Relaxed structures: I4/mmm In(110) on I-4 Ni3P(110)

10 cells of In(110) on 4 of Ni3P(110), with [1-1-1] along [1-1-1]; the film is strained by +1.5% and −3.6% in the plane and +2.4% along its normal. The learned potential PET-MAD placed the film on the substrate, for up to three pairs of terminations. DFT then relaxed up to 6 Å on each side of the interface, with the rest of the substrate held and the rest of the film rigid, and the same atoms of each slab alone.

The interface (In50Ni96P32), relaxed in r2SCAN+rVV10:
178
Lattice="-2.1585 6.2539 0 -15.1094 -6.2539 0 0 0 35.84" pbc="T T F"
Ni -16.073 -0.89 6.707
Ni -11.756 -0.89 6.707
Ni -7.439 -0.89 6.707
Ni -3.122 -0.89 6.707
Ni -15.088 -3.299 6.751
Ni -10.771 -3.299 6.751
Ni -8.613 2.955 6.751
Ni -4.296 2.955 6.751
P -13.922 -1.519 6.879
P -9.605 -1.519 6.879
P -5.288 -1.519 6.879
P -3.13 4.735 6.879
Ni -14.007 0.662 6.988
Ni -9.69 0.662 6.988
Ni -5.373 0.662 6.988
Ni -1.056 0.662 6.988
P -13.991 -5.053 7.301
P -11.833 1.201 7.301
P -7.516 1.201 7.301
P -3.199 1.2 7.301
Ni -12.854 -3.221 7.782
Ni -8.537 -3.221 7.782
Ni -6.378 3.033 7.782
Ni -2.061 3.033 7.782
Ni -15.126 -1.93 8.834
Ni -10.809 -1.93 8.834
Ni -6.492 -1.93 8.834
Ni -12.943 -0.668 8.775
Ni -8.626 -0.668 8.775
Ni -4.309 -0.668 8.775
Ni -4.333 4.324 8.834
Ni -2.15 5.586 8.775
Ni -15.12 -4.321 9.138
Ni -10.803 -4.321 9.138
Ni -8.645 1.933 9.138
Ni -4.328 1.933 9.138
Ni -15.123 0.707 9.266
Ni -10.806 0.707 9.266
Ni -6.489 0.707 9.266
Ni -2.172 0.707 9.266
Ni -12.908 -2.913 10.167
Ni -8.591 -2.913 10.167
Ni -6.433 3.341 10.167
Ni -2.116 3.341 10.167
P -14.115 -1.033 10.499
P -9.798 -1.033 10.499
P -5.481 -1.033 10.499
P -3.323 5.221 10.499
P -13.952 -4.612 11.029
P -11.793 1.642 11.029
P -7.477 1.642 11.029
P -3.16 1.642 11.029
Ni -16.268 -0.632 11.076
Ni -11.951 -0.632 11.076
Ni -7.634 -0.632 11.076
Ni -3.317 -0.632 11.076
Ni -15.13 -2.801 11.395
Ni -10.813 -2.801 11.395
Ni -8.655 3.453 11.395
Ni -4.338 3.453 11.395
Ni -13.929 1.045 11.454
Ni -9.612 1.045 11.454
Ni -5.295 1.045 11.454
Ni -0.978 1.045 11.454
Ni -12.962 -3.434 12.782
Ni -8.645 -3.431 12.77
Ni -13.932 -1.038 12.765
Ni -9.611 -1.037 12.764
Ni -5.294 -1.035 12.764
Ni -6.482 2.825 12.782
Ni -2.17 2.824 12.774
Ni -3.141 5.222 12.771
Ni -14.117 -5.594 13.145
Ni -11.965 0.662 13.141
Ni -7.629 0.662 13.131
Ni -3.325 0.664 13.141
P -16.107 -1.623 13.172
P -11.789 -1.624 13.171
P -7.467 -1.626 13.166
P -5.308 4.634 13.173
P -14.103 1.061 13.723
P -9.783 1.066 13.694
P -5.462 1.064 13.716
P -1.15 1.068 13.716
Ni -15.068 -3.312 14.061
Ni -10.752 -3.32 14.056
Ni -8.589 2.942 14.069
Ni -4.274 2.94 14.063
Ni -15.088 -0.675 14.936
Ni -10.784 -0.671 14.93
Ni -6.449 -0.677 14.931
Ni -2.155 -0.654 14.944
Ni -8.656 -1.917 15.033
Ni -2.191 4.351 15.047
Ni -12.973 -1.919 15.057
Ni -6.489 4.342 15.052
Ni -10.876 1.955 15.331
Ni -2.243 1.975 15.35
Ni -13.013 -4.275 15.378
Ni -6.533 1.983 15.363
Ni -15.101 -5.537 15.518
Ni -12.952 0.686 15.526
Ni -8.621 0.685 15.467
Ni -4.33 0.693 15.522
Ni -14.998 -2.858 16.448
Ni -10.764 -2.87 16.438
Ni -4.318 3.401 16.448
Ni -8.46 3.419 16.474
P -16.249 -0.968 16.777
P -11.945 -1.023 16.791
P -7.593 -0.986 16.772
P -3.332 -1.017 16.802
P -9.666 1.662 17.129
P -11.868 -4.608 17.201
P -5.414 1.664 17.213
P -1.089 1.654 17.189
Ni -9.774 -0.552 17.356
Ni -14.097 -0.531 17.435
Ni -3.339 5.714 17.398
Ni -8.568 -2.79 17.495
Ni -5.433 -0.511 17.474
Ni -2.126 3.49 17.54
Ni -7.551 1.059 17.636
Ni -14.055 -5.183 17.734
Ni -11.823 1.04 17.721
Ni -3.245 1.074 17.701
Ni -12.885 -2.781 17.843
Ni -6.402 3.478 17.957
In -15.252 -2.497 19.214
In -6.619 -2.24 19.244
In -10.344 -2.804 19.25
In -3.972 3.338 19.277
In -12.863 -0.656 19.735
In -3.864 -0.553 19.724
In -0.398 0.034 19.81
In -9.928 0.415 19.763
In -12.893 -4.426 20.006
In -6.889 1.605 20.016
In -2.387 1.743 21.538
In -8.101 -1.128 21.79
In -12.504 1.446 21.924
In -11.334 -1.793 22.104
In -15.516 -0.293 22.128
In -9.417 2.153 22.12
In -6.485 3.705 22.135
In -14.571 -3.295 22.189
In -5.28 0.533 22.229
In -3.465 4.669 22.172
In -12.364 -4.229 24.439
In -9.342 -2.978 24.439
In -6.32 -1.727 24.439
In -13.443 -1.102 24.439
In -3.298 -0.477 24.439
In -10.421 0.149 24.439
In -0.276 0.774 24.439
In -7.399 1.4 24.439
In -4.377 2.65 24.439
In -1.355 3.901 24.439
In -14.413 -3.298 26.793
In -11.391 -2.047 26.793
In -8.37 -0.796 26.793
In -15.492 -0.171 26.793
In -5.348 0.454 26.793
In -12.471 1.08 26.793
In -2.326 1.705 26.793
In -9.449 2.33 26.793
In -6.427 3.581 26.793
In -3.405 4.832 26.793
In -12.362 -4.23 29.176
In -9.34 -2.979 29.176
In -6.318 -1.729 29.176
In -13.441 -1.103 29.176
In -3.296 -0.478 29.176
In -10.419 0.148 29.176
In -0.274 0.773 29.176
In -7.397 1.398 29.176
In -4.375 2.649 29.176
In -1.353 3.9 29.176

The strained slab of I4/mmm In(110) alone (In50), relaxed in r2SCAN+rVV10:
50
Lattice="-2.1585 6.2539 0 -15.1094 -6.2539 0 0 0 23.04" pbc="T T F"
In -12.371 -4.225 6.783
In -9.349 -2.974 6.783
In -6.327 -1.723 6.783
In -13.45 -1.098 6.783
In -3.305 -0.473 6.783
In -10.428 0.153 6.783
In -0.283 0.778 6.783
In -7.407 1.404 6.783
In -4.385 2.655 6.783
In -1.363 3.905 6.783
In -14.422 -3.29 9.166
In -11.4 -2.039 9.166
In -8.378 -0.788 9.166
In -15.501 -0.163 9.166
In -5.356 0.462 9.166
In -12.479 1.088 9.166
In -2.334 1.713 9.166
In -9.457 2.339 9.166
In -6.436 3.589 9.166
In -3.414 4.84 9.166
In -12.372 -4.226 11.52
In -9.35 -2.975 11.52
In -6.328 -1.724 11.52
In -13.451 -1.099 11.52
In -3.306 -0.473 11.52
In -10.429 0.152 11.52
In -0.284 0.778 11.52
In -7.407 1.403 11.52
In -4.385 2.654 11.52
In -1.363 3.905 11.52
In -14.421 -3.295 13.874
In -11.399 -2.044 13.874
In -8.377 -0.793 13.874
In -15.5 -0.168 13.874
In -5.356 0.458 13.874
In -12.479 1.083 13.874
In -2.334 1.708 13.874
In -9.457 2.334 13.874
In -6.435 3.585 13.874
In -3.413 4.835 13.874
In -12.37 -4.227 16.257
In -9.348 -2.976 16.257
In -6.326 -1.725 16.257
In -13.449 -1.1 16.257
In -3.304 -0.474 16.257
In -10.427 0.151 16.257
In -0.282 0.776 16.257
In -7.405 1.402 16.257
In -4.383 2.653 16.257
In -1.361 3.903 16.257
